Relaxed structures: In0.6875Ga0.3125As/In0.25Al0.75As0.875Sb0.125 on InP(001)

Each layer is strained to the substrate's lattice, and an alloy is one quasirandom cell.

A superlattice of the two layers (Al18As45Ga6In24Sb3), relaxed in r2SCAN:
96
Lattice="8.3226 0 0 0 8.3226 0 0 0 35.3656" pbc="T T T"
In 0.036 4.123 0.607
In 0.036 0.04 0.683
Ga 4.146 0.124 0.722
In 4.149 4.024 0.754
As 6.153 0.053 2.144
As 2.189 0.064 2.211
As 6.292 4.125 2.197
As 2.049 4.119 2.262
In 6.205 6.251 3.689
In 6.237 2.087 3.807
In 2.129 6.252 3.751
In 2.095 2.088 3.866
As 8.302 6.259 5.237
As 8.31 2.074 5.375
As 4.182 2.195 5.436
As 4.196 6.147 5.358
In 4.189 8.305 6.841
Ga 4.188 4.199 6.869
In 8.295 4.213 6.869
In 8.29 8.28 6.867
As 2.188 4.269 8.304
As 6.133 4.173 8.399
As 2.085 8.224 8.36
As 6.231 0 8.457
In 2.111 2.089 9.776
Ga 6.198 2.083 9.791
Ga 2.123 6.246 9.776
Ga 6.206 6.247 9.785
As 0.001 6.219 11.075
As 8.219 2.107 11.17
As 4.167 6.337 11.194
As 4.252 1.984 11.287
In 4.186 4.19 12.69
In 8.29 4.194 12.722
Ga 4.19 8.292 12.71
In 8.296 8.295 12.673
As 2.171 8.296 14.126
As 2.094 4.184 14.217
As 6.152 8.286 14.2
As 6.219 4.191 14.291
In 2.125 2.059 15.701
In 6.19 2.061 15.777
In 2.114 6.258 15.788
In 6.204 6.256 15.858
As 0.029 2.157 17.237
As 4.12 2.064 17.386
As 0.019 6.17 17.36
As 4.136 6.256 17.465
Al 0.034 4.111 18.708
Al 4.125 4.132 18.74
Al 4.131 0.027 18.78
In 0.027 0.055 18.774
As 6.243 4.022 20.008
As 6.138 0.12 20.17
As 2.078 4.13 20.162
As 2.18 0.026 20.28
Al 2.042 6.219 21.532
In 6.264 6.182 21.48
Al 2.12 2.102 21.634
Al 6.201 2.125 21.58
As 8.301 2.107 22.878
As 0.073 6.217 22.951
As 4.187 2.124 23.071
Sb 4.093 6.218 23.16
In 8.247 0.02 24.451
Al 4.262 0.128 24.539
In 0.01 4.14 24.536
Al 4.166 4.048 24.621
As 2.177 4.131 26.05
As 6.157 4.142 26.042
Sb 2.15 0.015 26.079
As 6.173 0.015 26.075
Al 6.206 2.103 27.432
Al 6.192 6.214 27.413
Al 2.104 2.194 27.515
Al 2.123 6.115 27.496
As 8.304 2.212 28.734
As 8.298 6.108 28.752
As 4.166 2.1 28.872
As 4.18 6.214 28.893
In 0.017 0.02 30.153
Al 4.146 0.01 30.221
Al 8.305 4.133 30.243
Al 4.172 4.143 30.271
As 6.163 0.103 31.598
As 6.243 4.047 31.61
As 2.074 4.139 31.634
As 2.158 0.006 31.671
Al 2.026 6.237 32.983
In 6.292 6.249 33.03
Al 2.103 2.068 33.053
Al 6.218 2.059 33.072
As 0.007 2.056 34.365
As 4.155 1.997 34.475
As 0.116 6.263 34.483
Sb 4.059 6.309 34.616
